Relaxed crystal structures

MoBe3 (Pm-3m), relaxed in r2SCAN:
{"group": "Pm-3m", "cell": {"a": 3.423}, "sites": [["Be", "3c", 0, 0.5, 0.5], ["Mo", "1a", 0, 0, 0]]}

VBe3 (Pm-3m), relaxed in r2SCAN:
{"group": "Pm-3m", "cell": {"a": 3.355}, "sites": [["Be", "3c", 0, 0.5, 0.5], ["V", "1a", 0, 0, 0]]}

CoBe3 (Pm-3m), relaxed in PBEsol:
{"group": "Pm-3m", "cell": {"a": 3.195}, "sites": [["Be", "3c", 0, 0.5, 0.5], ["Co", "1a", 0, 0, 0]]}

FeBe3 (Pm-3m), no spin, relaxed in r2SCAN:
{"group": "Pm-3m", "cell": {"a": 3.205}, "sites": [["Be", "3c", 0, 0.5, 0.5], ["Fe", "1a", 0, 0, 0]]}

FeBe3 (Pmmn), relaxed in r2SCAN:
{"group": "Pmmn", "origin": 2, "cell": {"a": 3.585, "b": 4.394, "c": 4.196}, "sites": [["Fe", "2a", 0.25, 0.25, 0.1252], ["Be", "2b", 0.25, 0.75, 0.1853], ["Be", "4e", 0.25, 0.0043, 0.6487]]}
